Relaxed structures from a DFT study of Mg in place of Al paired with O in place of N at the 180° domain wall on (11-20) in wurtzite AlN

They can include metastable forms and reference structures, such as a clean host or a free molecule. Learned potentials proposed many of the starting structures, and made any amorphous part.

The defect with the wall at one place (Al119MgN119O), relaxed in r2SCAN+rVV10:
240
Lattice="9.9454 0 0 0 10.7515 0 -0.0003 2.6871 23.3518" pbc="T T T"
N 2.795 2.968 0.819
Al 4.71 2.98 0.824
N 7.766 2.969 0.818
Al 9.681 2.981 0.826
N 0.309 4.744 0.818
Al 2.224 4.731 0.823
N 5.281 4.744 0.817
Al 7.196 4.732 0.823
N 2.795 8.344 0.818
N 7.767 8.345 0.817
Al 4.71 8.356 0.822
Al 9.682 8.357 0.823
N 0.309 10.119 0.819
Al 2.224 10.107 0.823
N 5.281 10.12 0.817
Al 7.196 10.108 0.822
N 2.806 0.276 2.349
Al 4.696 0.274 2.344
N 7.778 0.277 2.348
Al 9.669 0.275 2.344
Al 2.21 2.062 2.345
N 5.292 2.06 2.35
Al 7.182 2.062 2.345
N 2.806 5.652 2.348
Al 4.696 5.65 2.344
N 7.778 5.653 2.349
Al 9.669 5.651 2.344
N 0.319 7.436 2.349
Al 2.21 7.438 2.344
N 5.292 7.436 2.349
Al 7.183 7.438 2.344
N 0.319 2.06 2.35
N 2.801 2.959 3.898
Al 4.699 2.961 3.899
N 7.774 2.959 3.899
Al 9.671 2.961 3.899
N 0.315 4.753 3.896
Al 2.212 4.751 3.897
N 5.288 4.753 3.897
Al 7.185 4.751 3.898
N 2.801 8.335 3.898
Al 4.699 8.337 3.898
N 7.774 8.335 3.898
Al 9.671 8.337 3.897
N 0.315 10.129 3.898
Al 2.212 10.126 3.898
N 5.288 10.129 3.898
Al 7.185 10.127 3.898
N 0.319 2.06 5.447
N 5.292 2.06 5.448
N 2.807 5.652 5.445
N 7.778 5.652 5.448
Al 9.669 5.65 5.449
N 0.319 7.436 5.446
N 5.292 7.436 5.447
N 2.806 11.027 5.447
N 7.778 11.028 5.448
Al 2.21 2.061 5.452
Al 7.183 2.062 5.453
Al 4.697 5.65 5.45
Al 2.21 7.437 5.451
Al 7.183 7.438 5.451
Al 4.696 11.026 5.452
Al 9.669 11.026 5.451
N 2.796 2.966 6.978
Al 4.71 2.979 6.974
N 7.766 2.969 6.981
Al 9.682 2.98 6.973
N 0.311 4.742 6.971
Al 2.225 4.73 6.97
N 5.28 4.743 6.977
Al 7.195 4.732 6.974
N 2.795 8.343 6.978
N 7.766 8.345 6.978
Al 4.71 8.356 6.973
Al 9.682 8.356 6.972
N 0.309 10.119 6.977
Al 2.223 10.107 6.973
N 5.281 10.12 6.979
Al 7.196 10.108 6.974
Al 2.896 2.042 8.614
Al 7.87 2.044 8.616
N 4.812 2.055 8.61
N 9.784 2.053 8.606
Al 0.412 5.669 8.604
N 2.328 5.655 8.604
Al 5.379 5.667 8.611
N 7.293 5.657 8.611
Al 2.896 7.418 8.613
N 4.811 7.431 8.608
Al 7.869 7.42 8.613
N 9.784 7.431 8.605
Al 0.41 11.042 8.613
N 2.326 11.03 8.609
Al 5.382 11.043 8.614
N 7.297 11.032 8.611
Al 0.421 2.962 10.133
N 2.313 2.961 10.139
Al 5.396 2.961 10.136
N 7.287 2.964 10.147
Al 2.907 4.747 10.133
N 4.799 4.746 10.137
Al 7.888 4.75 10.131
N 9.774 4.748 10.117
Al 0.425 8.334 10.134
N 2.315 8.336 10.14
Al 5.394 8.336 10.135
N 7.286 8.338 10.141
Al 2.91 10.121 10.135
N 4.801 10.121 10.14
Al 7.883 10.123 10.135
N 9.773 10.118 10.135
N 9.778 2.047 11.678
Al 2.904 2.06 11.691
N 4.803 2.061 11.688
Al 7.885 2.055 11.693
Al 0.416 5.635 11.686
N 2.322 5.641 11.69
Al 5.391 5.652 11.679
N 7.282 5.654 11.694
Al 2.899 7.435 11.695
N 4.799 7.439 11.69
Al 7.89 7.44 11.686
N 9.782 7.439 11.688
Al 0.424 11.019 11.684
N 2.321 11.019 11.688
Al 5.39 11.021 11.691
N 7.287 11.018 11.692
Al 5.39 2.941 13.243
Al 0.415 2.955 13.231
N 2.322 2.957 13.241
Al 2.924 4.746 13.239
N 4.846 4.74 13.23
Al 7.896 4.713 13.185
N 9.727 4.695 13.151
N 2.322 8.335 13.248
Al 5.39 8.341 13.232
N 7.281 8.323 13.237
Al 2.903 10.127 13.244
N 4.803 10.128 13.244
Al 7.885 10.125 13.24
N 9.778 10.139 13.233
N 7.282 2.951 13.256
Al 0.415 8.341 13.25
Al 7.89 2.05 14.799
Al 2.898 2.063 14.798
N 4.799 2.058 14.798
N 9.781 2.06 14.798
Mg 0.456 5.642 14.799
N 2.499 5.644 14.798
Al 5.267 5.644 14.798
O 7.277 5.643 14.798
Al 2.924 7.443 14.798
N 4.846 7.454 14.798
Al 7.896 7.504 14.798
N 9.728 7.542 14.798
Al 0.419 11.019 14.798
N 2.318 11.02 14.798
Al 5.39 11.018 14.799
N 7.291 11.011 14.798
N 7.282 2.951 16.34
Al 0.416 8.342 16.346
N 2.322 8.335 16.349
Al 5.391 2.941 16.353
Al 0.415 2.955 16.365
N 2.322 2.957 16.356
Al 2.924 4.746 16.357
N 4.846 4.74 16.367
Al 7.896 4.713 16.411
N 9.727 4.695 16.445
Al 5.391 8.341 16.364
N 7.281 8.323 16.36
Al 2.903 10.127 16.352
N 4.803 10.128 16.353
Al 7.885 10.125 16.356
N 9.778 10.139 16.363
Al 2.903 2.061 17.908
N 4.803 2.06 17.908
Al 0.416 5.634 17.913
N 2.322 5.641 17.906
Al 5.391 5.65 17.919
N 7.281 5.655 17.902
Al 2.898 7.436 17.903
N 4.799 7.438 17.906
Al 7.889 7.441 17.912
N 9.782 7.438 17.908
Al 0.423 11.018 17.914
N 2.321 11.019 17.908
Al 5.389 11.02 17.908
N 7.287 11.018 17.904
Al 7.885 12.807 17.906
N 9.778 12.798 17.918
Al 0.418 2.96 19.459
N 2.318 2.957 19.46
Al 5.393 2.959 19.456
N 7.292 2.96 19.452
Al 2.904 4.749 19.459
N 4.803 4.75 19.462
Al 7.885 4.751 19.461
N 9.778 4.753 19.481
Al 0.422 8.332 19.458
N 2.319 8.332 19.459
Al 5.391 8.334 19.457
N 7.29 8.333 19.458
Al 2.907 10.123 19.457
N 4.805 10.125 19.459
Al 7.881 10.125 19.457
N 9.777 10.122 19.464
Al 5.395 5.649 21.016
Al 0.425 5.65 21.023
N 2.316 5.651 21.012
N 7.285 5.652 21.007
Al 2.91 7.436 21.013
N 4.801 7.434 21.008
Al 7.883 7.437 21.014
N 9.773 7.435 21.012
Al 0.423 11.024 21.014
N 2.314 11.025 21.008
Al 5.396 11.025 21.012
N 7.287 11.027 21.006
Al 2.909 12.811 21.013
N 4.801 12.81 21.007
Al 7.883 12.813 21.011
N 9.773 12.809 21.011
Al 0.41 2.979 22.535
N 2.325 2.966 22.54
Al 5.382 2.979 22.534
N 7.297 2.968 22.537
Al 2.897 4.73 22.536
N 4.812 4.742 22.541
Al 7.87 4.731 22.535
N 9.784 4.742 22.547
N 2.325 8.343 22.54
N 7.297 8.344 22.539
Al 0.41 8.356 22.535
Al 5.382 8.355 22.534
Al 2.896 10.106 22.534
N 4.811 10.119 22.539
Al 7.869 10.107 22.534
N 9.784 10.119 22.541

The defect with the wall at one place (Al119MgN119O), relaxed in r2SCAN+rVV10:
240
Lattice="9.9454 0 0 0 10.7515 0 -0.0003 2.6871 23.3518" pbc="T T T"
N 2.803 2.968 0.816
Al 4.718 2.98 0.822
N 7.776 2.967 0.817
Al 9.692 2.978 0.818
N 0.315 4.742 0.811
Al 2.23 4.731 0.821
N 5.291 4.743 0.819
Al 7.206 4.731 0.823
N 2.807 8.344 0.814
N 7.774 8.344 0.816
Al 4.72 8.355 0.822
Al 9.691 8.357 0.807
N 0.316 10.12 0.809
Al 2.232 10.107 0.819
N 5.29 10.119 0.816
Al 7.204 10.107 0.819
N 2.814 0.274 2.346
Al 4.703 0.273 2.342
N 7.787 0.273 2.348
Al 9.68 0.27 2.339
N 0.328 2.054 2.34
Al 2.219 2.059 2.342
N 5.301 2.058 2.348
Al 7.19 2.059 2.341
Al 4.703 5.649 2.345
N 2.813 5.651 2.349
Al 9.682 5.65 2.339
N 0.326 7.436 2.318
Al 2.215 7.437 2.339
Al 7.193 7.436 2.341
N 7.788 5.651 2.353
N 5.304 7.434 2.35
N 2.813 2.956 3.896
Al 4.708 2.957 3.901
N 7.78 2.953 3.899
Al 9.68 2.955 3.888
N 0.321 4.732 3.88
Al 2.217 4.746 3.899
Al 7.196 4.746 3.9
N 5.3 4.751 3.9
N 2.817 8.335 3.892
Al 4.703 8.337 3.897
N 7.78 8.335 3.912
Al 9.692 8.323 3.884
N 0.321 10.127 3.893
Al 2.22 10.124 3.9
N 5.299 10.126 3.897
Al 7.193 10.127 3.894
N 0.341 7.374 5.342
N 0.321 2.079 5.437
Al 2.218 2.062 5.448
Al 9.693 5.636 5.435
Al 2.201 7.426 5.433
Al 7.17 7.414 5.415
N 2.817 11.023 5.446
Al 4.703 11.021 5.446
N 5.3 2.058 5.453
Al 7.196 2.059 5.45
N 2.817 5.636 5.451
Al 4.703 5.637 5.453
N 7.78 5.652 5.463
N 5.294 7.44 5.459
N 7.78 11.004 5.455
Al 9.693 11.034 5.452
N 7.785 2.949 7.004
N 2.808 2.953 7.004
Al 4.704 2.953 7.005
Al 9.688 2.955 7.004
N 0.321 4.747 7.004
Al 2.219 4.748 7.004
N 5.299 4.744 7.004
Al 7.194 4.738 7.004
N 2.775 8.331 7.004
Al 4.667 8.331 7.005
O 7.656 8.33 7.004
Mg 9.75 8.33 7.005
Al 2.201 10.144 7.005
N 5.294 10.115 7.004
N 0.341 10.247 7.004
Al 7.17 10.164 7.004
N 7.78 5.652 8.546
N 5.294 7.44 8.55
N 0.321 2.079 8.572
Al 2.217 2.062 8.56
N 5.3 2.058 8.556
Al 7.196 2.058 8.558
N 2.816 5.636 8.558
Al 4.703 5.637 8.555
Al 9.693 5.636 8.574
Al 2.201 7.426 8.575
Al 7.17 7.414 8.593
N 2.816 11.023 8.563
Al 4.703 11.021 8.563
N 7.78 11.004 8.553
Al 9.692 11.034 8.556
N 0.341 7.374 8.667
N 2.813 2.956 10.112
Al 4.709 2.956 10.11
N 7.78 2.954 10.109
Al 9.681 2.954 10.123
N 0.321 4.731 10.128
Al 2.218 4.747 10.112
N 5.3 4.75 10.108
Al 7.196 4.747 10.111
N 2.817 8.335 10.117
Al 4.703 8.336 10.114
N 7.78 8.336 10.095
Al 9.692 8.322 10.126
N 0.321 10.126 10.115
Al 2.22 10.124 10.111
N 5.299 10.125 10.111
Al 7.193 10.128 10.117
N 0.323 2.058 11.671
Al 2.221 2.061 11.662
N 5.296 2.062 11.663
Al 7.193 2.061 11.663
N 2.809 5.646 11.662
Al 4.706 5.646 11.659
N 7.783 5.647 11.659
Al 9.684 5.648 11.665
N 0.32 7.441 11.692
Al 2.217 7.439 11.665
N 5.299 7.438 11.661
Al 7.196 7.438 11.662
N 2.809 11.02 11.665
Al 4.705 11.022 11.662
N 7.783 11.02 11.663
Al 9.683 11.019 11.665
N 2.814 2.963 13.213
Al 4.704 2.961 13.217
N 7.786 2.963 13.211
Al 9.678 2.961 13.22
N 0.327 4.746 13.217
Al 2.217 4.748 13.218
N 5.301 4.747 13.21
Al 7.191 4.749 13.216
N 2.815 8.338 13.216
Al 4.705 8.336 13.217
N 7.785 8.34 13.211
Al 9.676 8.338 13.231
N 0.327 10.123 13.219
Al 2.218 10.123 13.219
N 5.3 10.123 13.212
Al 7.19 10.125 13.219
Al 2.231 2.043 14.739
Al 7.204 2.044 14.739
N 0.316 2.056 14.747
N 5.289 2.055 14.743
N 2.803 5.655 14.744
Al 4.718 5.667 14.738
N 7.775 5.655 14.743
Al 9.691 5.667 14.741
Al 2.231 7.419 14.741
N 5.29 7.43 14.744
Al 7.204 7.418 14.739
N 2.803 11.031 14.745
Al 4.718 11.043 14.739
N 7.775 11.031 14.745
Al 9.691 11.044 14.742
N 0.315 7.431 14.755
Al 0.418 2.98 16.381
N 2.334 2.968 16.375
Al 5.391 2.98 16.379
N 7.306 2.967 16.374
Al 2.905 4.731 16.38
N 4.82 4.743 16.374
Al 7.877 4.731 16.38
N 9.791 4.743 16.377
N 2.335 8.344 16.377
N 7.306 8.343 16.375
Al 0.419 8.356 16.385
Al 5.391 8.355 16.38
Al 2.905 10.107 16.38
N 4.821 10.119 16.374
Al 7.877 10.107 16.38
N 9.792 10.119 16.376
Al 2.918 2.062 17.902
N 4.809 2.059 17.906
Al 7.891 2.062 17.901
N 9.781 2.06 17.906
Al 5.404 5.649 17.901
Al 0.431 5.65 17.902
N 2.323 5.652 17.906
N 7.295 5.652 17.906
Al 2.918 7.437 17.903
N 4.809 7.435 17.907
Al 7.89 7.437 17.902
N 9.781 7.435 17.909
Al 0.432 11.026 17.901
N 2.323 11.028 17.906
Al 5.404 11.025 17.902
N 7.295 11.027 17.906
Al 0.429 2.961 19.455
N 2.327 2.959 19.456
Al 5.402 2.961 19.456
N 7.299 2.959 19.455
Al 2.915 4.751 19.456
N 4.813 4.752 19.456
Al 7.888 4.75 19.456
N 9.786 4.753 19.456
Al 0.429 8.337 19.456
N 2.327 8.334 19.456
Al 5.402 8.336 19.456
N 7.299 8.334 19.456
Al 2.916 10.126 19.456
N 4.813 10.128 19.456
Al 7.888 10.126 19.455
N 9.786 10.128 19.454
Al 0.432 5.65 21.009
Al 5.404 5.649 21.01
N 2.323 5.652 21.006
N 7.295 5.651 21.005
Al 2.918 7.437 21.011
N 4.809 7.435 21.006
Al 7.891 7.437 21.01
N 9.781 7.435 21.005
Al 0.432 11.026 21.006
N 2.323 11.027 21.005
Al 5.404 11.025 21.01
N 7.294 11.027 21.005
Al 2.918 12.813 21.009
N 4.809 12.811 21.005
Al 7.891 12.813 21.009
N 9.781 12.811 21.004
Al 0.419 2.981 22.529
N 2.334 2.968 22.536
Al 5.39 2.979 22.532
N 7.306 2.967 22.537
Al 2.905 4.731 22.532
N 4.82 4.743 22.538
Al 7.877 4.731 22.531
N 9.791 4.743 22.534
N 2.333 8.344 22.537
N 7.306 8.342 22.539
Al 0.418 8.356 22.53
Al 5.391 8.354 22.534
Al 2.906 10.107 22.532
N 4.822 10.118 22.538
Al 7.874 10.106 22.53
N 9.788 10.118 22.528

The defect with the wall at one place (Al119MgN119O), relaxed in r2SCAN+rVV10:
240
Lattice="9.9454 0 0 0 10.7515 0 -0.0003 2.6871 23.3518" pbc="T T T"
N 2.796 2.968 0.815
Al 4.71 2.98 0.82
N 7.768 2.968 0.815
Al 9.683 2.98 0.819
N 0.309 4.743 0.815
Al 2.224 4.731 0.82
N 5.282 4.743 0.815
Al 7.197 4.732 0.82
N 2.795 8.343 0.816
N 7.767 8.343 0.816
Al 4.71 8.355 0.821
Al 9.683 8.356 0.821
N 0.309 10.119 0.813
Al 2.224 10.107 0.819
N 5.282 10.119 0.815
Al 7.196 10.107 0.82
N 2.807 0.275 2.345
Al 4.697 0.274 2.341
N 7.779 0.276 2.346
Al 9.669 0.274 2.339
N 0.32 2.06 2.345
Al 2.211 2.061 2.341
N 5.293 2.059 2.346
Al 7.183 2.062 2.342
Al 4.697 5.649 2.342
Al 9.67 5.65 2.341
N 2.806 5.651 2.346
N 7.779 5.652 2.347
N 0.32 7.435 2.346
Al 2.211 7.436 2.342
N 5.293 7.435 2.347
Al 7.183 7.437 2.343
N 2.802 2.958 3.895
Al 4.699 2.961 3.896
N 7.774 2.959 3.896
Al 9.672 2.961 3.894
Al 2.213 4.75 3.895
N 0.315 4.752 3.894
N 5.289 4.752 3.896
Al 7.186 4.751 3.897
N 2.802 8.333 3.896
Al 4.7 8.335 3.896
N 7.775 8.334 3.898
Al 9.673 8.336 3.896
N 0.315 10.127 3.889
Al 2.212 10.125 3.893
N 5.289 10.127 3.894
Al 7.186 10.126 3.896
N 0.32 2.058 5.44
Al 2.21 2.059 5.447
N 5.293 2.059 5.446
Al 7.184 2.062 5.45
Al 4.697 5.649 5.449
Al 9.67 5.648 5.45
N 2.807 5.65 5.444
N 7.778 5.652 5.449
N 0.319 7.434 5.444
Al 2.209 7.435 5.449
N 5.294 7.434 5.446
N 2.809 11.026 5.441
Al 4.697 11.025 5.445
N 7.778 11.028 5.447
Al 9.671 11.024 5.442
Al 7.185 7.438 5.454
N 2.791 2.963 6.976
Al 4.703 2.977 6.971
N 7.771 2.967 6.977
Al 9.689 2.976 6.969
N 0.313 4.738 6.971
Al 2.226 4.728 6.968
N 5.279 4.739 6.977
Al 7.195 4.729 6.973
N 2.796 8.34 6.975
N 7.767 8.347 6.985
Al 4.709 8.353 6.971
Al 9.686 8.357 6.974
N 0.317 10.118 6.957
Al 2.226 10.105 6.966
N 5.28 10.118 6.973
Al 7.194 10.109 6.971
Al 2.885 2.04 8.616
Al 7.881 2.044 8.609
N 4.801 2.056 8.61
N 9.792 2.053 8.605
N 2.331 5.649 8.605
Al 0.416 5.66 8.606
Al 5.377 5.663 8.612
N 7.291 5.65 8.612
Al 2.894 7.415 8.611
N 4.811 7.427 8.606
Al 7.876 7.409 8.613
N 9.786 7.412 8.596
Al 0.409 11.03 8.605
N 2.333 11.022 8.605
Al 5.373 11.048 8.601
N 7.278 11.044 8.616
N 9.723 10.066 10.043
Al 0.418 2.967 10.145
N 2.317 2.962 10.146
Al 5.394 2.967 10.126
N 7.278 2.951 10.135
Al 2.906 4.747 10.138
N 4.799 4.748 10.142
Al 7.888 4.746 10.134
N 9.774 4.758 10.131
Al 0.419 8.331 10.123
N 2.317 8.335 10.138
Al 5.394 8.318 10.136
Al 2.927 10.117 10.133
N 4.839 10.11 10.128
Al 7.898 10.085 10.072
N 7.278 8.329 10.153
Al 2.924 2.065 11.695
N 4.846 2.079 11.694
Al 7.895 2.126 11.696
N 9.727 2.165 11.693
Al 0.419 5.643 11.696
N 2.317 5.643 11.693
Al 5.391 5.642 11.696
N 7.291 5.635 11.694
Al 2.898 7.437 11.695
N 4.799 7.434 11.693
Al 7.89 7.425 11.696
N 9.782 7.436 11.693
Mg 0.454 11.016 11.693
N 2.498 11.018 11.693
Al 5.266 11.019 11.695
O 7.277 11.017 11.694
Al 0.415 2.964 13.241
N 2.321 2.958 13.245
Al 2.902 4.75 13.248
N 4.803 4.752 13.249
Al 5.39 8.316 13.249
N 7.281 8.326 13.236
N 7.281 2.947 13.256
Al 5.39 2.964 13.26
Al 7.885 4.749 13.251
N 9.778 4.763 13.259
Al 0.414 8.33 13.26
N 2.322 8.332 13.251
Al 2.923 10.121 13.252
N 4.845 10.114 13.263
Al 7.895 10.089 13.305
N 9.727 10.07 13.34
Al 2.898 2.059 14.799
N 4.798 2.061 14.802
Al 7.889 2.064 14.808
N 9.782 2.061 14.803
Al 0.423 5.642 14.809
N 2.321 5.643 14.804
Al 5.389 5.644 14.804
N 7.287 5.642 14.8
Al 2.903 7.436 14.803
N 4.803 7.435 14.804
Al 7.885 7.431 14.802
N 9.777 7.422 14.814
Al 0.415 11.009 14.807
N 2.321 11.016 14.802
Al 5.39 11.026 14.815
N 7.281 11.03 14.797
N 7.291 8.336 16.347
Al 0.421 2.955 16.355
N 2.318 2.956 16.354
Al 5.391 2.957 16.355
N 7.289 2.957 16.354
Al 2.906 4.747 16.354
N 4.804 4.748 16.355
Al 7.88 4.749 16.354
N 9.777 4.745 16.359
Al 0.418 8.334 16.355
N 2.317 8.333 16.355
Al 5.392 8.333 16.353
Al 2.903 10.125 16.356
N 4.803 10.124 16.357
Al 7.885 10.127 16.358
N 9.778 10.127 16.375
Al 2.906 2.062 17.906
N 4.804 2.061 17.906
Al 7.88 2.063 17.907
N 9.777 2.062 17.909
Al 0.42 5.645 17.907
N 2.318 5.645 17.905
Al 5.392 5.646 17.905
N 7.29 5.647 17.904
Al 2.906 7.438 17.905
N 4.804 7.437 17.904
Al 7.88 7.439 17.904
N 9.776 7.436 17.908
Al 0.421 11.023 17.915
N 2.319 11.022 17.909
Al 5.391 11.021 17.909
N 7.289 11.023 17.904
Al 0.421 2.96 19.456
N 2.318 2.958 19.457
Al 5.393 2.959 19.455
N 7.291 2.959 19.457
Al 2.907 4.75 19.455
N 4.805 4.751 19.457
Al 7.88 4.75 19.454
N 9.777 4.751 19.459
Al 0.42 8.335 19.456
N 2.318 8.333 19.457
Al 5.393 8.334 19.455
N 7.291 8.334 19.455
Al 2.907 10.125 19.457
N 4.805 10.126 19.459
Al 7.88 10.126 19.456
N 9.777 10.126 19.464
Al 0.424 5.649 21.011
Al 5.396 5.649 21.01
N 2.314 5.65 21.006
N 7.287 5.651 21.005
Al 2.91 7.436 21.011
N 4.801 7.434 21.006
Al 7.883 7.436 21.01
N 9.773 7.434 21.007
Al 0.424 11.025 21.014
N 2.314 11.026 21.007
Al 5.397 11.024 21.012
N 7.287 11.027 21.006
Al 2.91 12.812 21.011
N 4.801 12.81 21.006
Al 7.883 12.812 21.011
N 9.773 12.81 21.007
Al 0.41 2.98 22.531
N 2.325 2.967 22.537
Al 5.383 2.979 22.531
N 7.298 2.967 22.537
Al 2.897 4.73 22.531
N 4.812 4.742 22.537
Al 7.869 4.731 22.531
N 9.784 4.743 22.537
N 2.325 8.342 22.537
N 7.298 8.343 22.537
Al 0.41 8.355 22.532
Al 5.383 8.354 22.532
Al 2.897 10.106 22.532
N 4.812 10.118 22.538
Al 7.869 10.106 22.532
N 9.784 10.118 22.539

The defect with the wall at one place (Al119MgN119O), relaxed in r2SCAN+rVV10:
240
Lattice="9.9454 0 0 0 10.7515 0 -0.0003 2.6871 23.3518" pbc="T T T"
N 2.794 2.967 0.815
Al 4.709 2.98 0.82
N 7.767 2.968 0.814
Al 9.682 2.98 0.82
N 0.308 4.743 0.815
Al 2.223 4.731 0.82
N 5.28 4.743 0.815
Al 7.196 4.732 0.82
N 2.794 8.343 0.816
N 7.766 8.344 0.816
Al 4.709 8.356 0.821
Al 9.681 8.356 0.822
N 0.308 10.119 0.814
Al 2.223 10.106 0.82
N 5.28 10.119 0.814
Al 7.195 10.107 0.819
N 2.805 0.276 2.345
Al 4.695 0.274 2.339
N 7.777 0.277 2.345
Al 9.668 0.275 2.338
N 0.318 2.06 2.345
Al 2.208 2.061 2.341
N 5.291 2.06 2.345
Al 7.181 2.062 2.34
N 2.805 5.651 2.346
Al 4.695 5.65 2.341
N 7.777 5.652 2.346
Al 9.668 5.65 2.341
N 0.318 7.435 2.347
Al 2.209 7.436 2.341
N 5.291 7.435 2.346
Al 7.182 7.437 2.342
N 2.8 2.959 3.894
Al 4.697 2.96 3.896
N 7.773 2.961 3.893
Al 9.671 2.961 3.896
N 0.314 4.752 3.894
Al 2.211 4.751 3.897
N 5.287 4.752 3.894
Al 7.184 4.753 3.897
N 2.801 8.334 3.895
Al 4.698 8.335 3.897
N 7.773 8.336 3.897
Al 9.671 8.336 3.898
N 0.314 10.127 3.889
Al 2.211 10.126 3.896
N 5.287 10.127 3.891
Al 7.184 10.127 3.895
N 0.312 2.064 5.444
Al 2.209 2.062 5.444
N 5.286 2.064 5.446
Al 7.184 2.065 5.442
N 2.8 5.646 5.448
Al 4.698 5.648 5.444
N 7.773 5.649 5.447
Al 9.672 5.647 5.444
N 0.312 7.44 5.447
Al 2.21 7.438 5.444
N 5.289 7.439 5.447
Al 7.187 7.441 5.447
N 2.8 11.022 5.445
Al 4.695 11.024 5.438
N 7.773 11.024 5.445
Al 9.672 11.024 5.438
N 2.8 2.959 6.997
Al 4.688 2.964 6.996
N 7.778 2.965 6.993
Al 9.671 2.957 7.003
N 0.317 4.743 6.992
Al 2.207 4.745 7.001
N 5.291 4.747 6.994
Al 7.181 4.75 6.998
N 2.805 8.338 6.994
Al 4.693 8.336 6.998
N 7.778 8.341 7.005
Al 9.673 8.339 7.007
N 0.318 10.127 6.983
Al 2.209 10.124 7.001
N 5.29 10.121 6.985
Al 7.176 10.125 6.993
Al 2.224 2.035 8.529
N 0.308 2.051 8.531
N 5.272 2.065 8.524
Al 7.184 2.053 8.512
N 2.796 5.649 8.527
Al 4.707 5.664 8.521
N 7.764 5.652 8.529
Al 9.685 5.665 8.517
N 0.319 7.417 8.519
Al 2.227 7.413 8.52
N 5.278 7.428 8.526
Al 7.192 7.414 8.525
N 2.81 11.024 8.527
Al 4.723 11.046 8.508
N 7.733 11.043 8.527
Al 9.672 11.036 8.514
N 4.87 10.117 10.139
Al 7.879 10.063 10.11
N 9.727 10.053 10.075
Al 0.409 2.985 10.172
N 2.333 2.963 10.163
Al 5.377 2.989 10.157
N 7.285 2.959 10.156
Al 2.893 4.731 10.166
N 4.811 4.748 10.162
Al 7.878 4.728 10.164
N 9.79 4.755 10.15
Al 0.413 8.347 10.156
N 2.34 8.339 10.156
Al 5.375 8.336 10.167
N 7.278 8.329 10.18
Al 2.924 10.101 10.162
Al 2.928 2.061 11.691
N 4.842 2.074 11.697
Al 7.9 2.123 11.691
N 9.726 2.159 11.697
Al 0.424 5.644 11.693
N 2.315 5.646 11.697
Al 5.396 5.645 11.692
N 7.289 5.638 11.697
Al 2.902 7.434 11.693
N 4.795 7.43 11.699
Al 7.895 7.421 11.692
N 9.781 7.429 11.697
Mg 0.459 11.019 11.687
N 2.491 11.019 11.695
Al 5.284 11.023 11.693
O 7.276 11.02 11.694
Al 0.418 2.963 13.243
N 2.324 2.956 13.244
Al 2.905 4.749 13.25
N 4.805 4.752 13.249
N 7.284 8.323 13.238
N 7.283 2.944 13.255
Al 5.392 2.965 13.262
Al 7.887 4.746 13.254
N 9.78 4.761 13.259
Al 0.417 8.33 13.263
N 2.324 8.33 13.252
Al 5.393 8.316 13.252
Al 2.924 10.12 13.253
N 4.847 10.116 13.26
Al 7.9 10.084 13.312
N 9.73 10.07 13.34
Al 2.9 2.059 14.799
N 4.8 2.061 14.803
Al 7.89 2.063 14.808
N 9.783 2.06 14.804
Al 0.424 5.64 14.81
N 2.322 5.642 14.804
Al 5.39 5.643 14.804
N 7.288 5.641 14.8
Al 2.904 7.435 14.804
N 4.804 7.434 14.805
Al 7.886 7.429 14.803
N 9.779 7.42 14.815
Al 0.417 11.008 14.808
N 2.324 11.015 14.802
Al 5.391 11.025 14.814
N 7.282 11.029 14.799
N 7.292 8.335 16.348
Al 0.423 2.954 16.356
N 2.32 2.955 16.354
Al 5.392 2.956 16.355
N 7.29 2.956 16.354
Al 2.907 4.747 16.355
N 4.805 4.747 16.355
Al 7.881 4.748 16.355
N 9.778 4.744 16.359
Al 0.419 8.333 16.356
N 2.318 8.332 16.355
Al 5.394 8.333 16.354
Al 2.904 10.124 16.357
N 4.804 10.124 16.357
Al 7.886 10.126 16.359
N 9.779 10.126 16.376
Al 2.907 2.061 17.906
N 4.805 2.061 17.906
Al 7.88 2.062 17.907
N 9.777 2.061 17.909
Al 0.42 5.644 17.907
N 2.319 5.645 17.905
Al 5.393 5.645 17.906
N 7.291 5.646 17.904
Al 2.906 7.437 17.906
N 4.805 7.437 17.905
Al 7.88 7.438 17.904
N 9.777 7.436 17.909
Al 0.422 11.022 17.916
N 2.32 11.022 17.909
Al 5.392 11.021 17.909
N 7.289 11.022 17.905
Al 0.421 2.959 19.456
N 2.319 2.958 19.457
Al 5.393 2.959 19.455
N 7.291 2.958 19.457
Al 2.907 4.749 19.455
Al 7.88 4.75 19.455
N 4.805 4.75 19.457
N 9.777 4.75 19.459
Al 0.42 8.334 19.456
N 2.319 8.333 19.457
Al 5.394 8.334 19.455
N 7.291 8.334 19.455
Al 2.908 10.124 19.457
N 4.805 10.125 19.459
Al 7.88 10.125 19.456
N 9.777 10.126 19.464
Al 0.424 5.649 21.011
N 2.314 5.65 21.006
Al 5.396 5.649 21.01
N 7.287 5.651 21.005
Al 2.91 7.435 21.011
N 4.8 7.434 21.006
Al 7.883 7.436 21.01
N 9.773 7.434 21.007
Al 0.424 11.025 21.015
N 2.314 11.026 21.007
Al 5.396 11.024 21.012
N 7.286 11.026 21.006
Al 2.91 12.811 21.011
N 4.8 12.81 21.005
Al 7.883 12.812 21.011
N 9.773 12.81 21.007
Al 0.41 2.979 22.532
N 2.325 2.967 22.537
Al 5.382 2.979 22.531
N 7.297 2.967 22.536
Al 2.896 4.73 22.532
N 4.811 4.742 22.536
Al 7.869 4.731 22.531
N 9.784 4.742 22.537
N 2.325 8.342 22.537
N 7.297 8.343 22.536
Al 0.409 8.355 22.532
Al 5.382 8.354 22.531
Al 2.896 10.105 22.533
N 4.811 10.118 22.538
Al 7.869 10.106 22.532
N 9.783 10.118 22.539
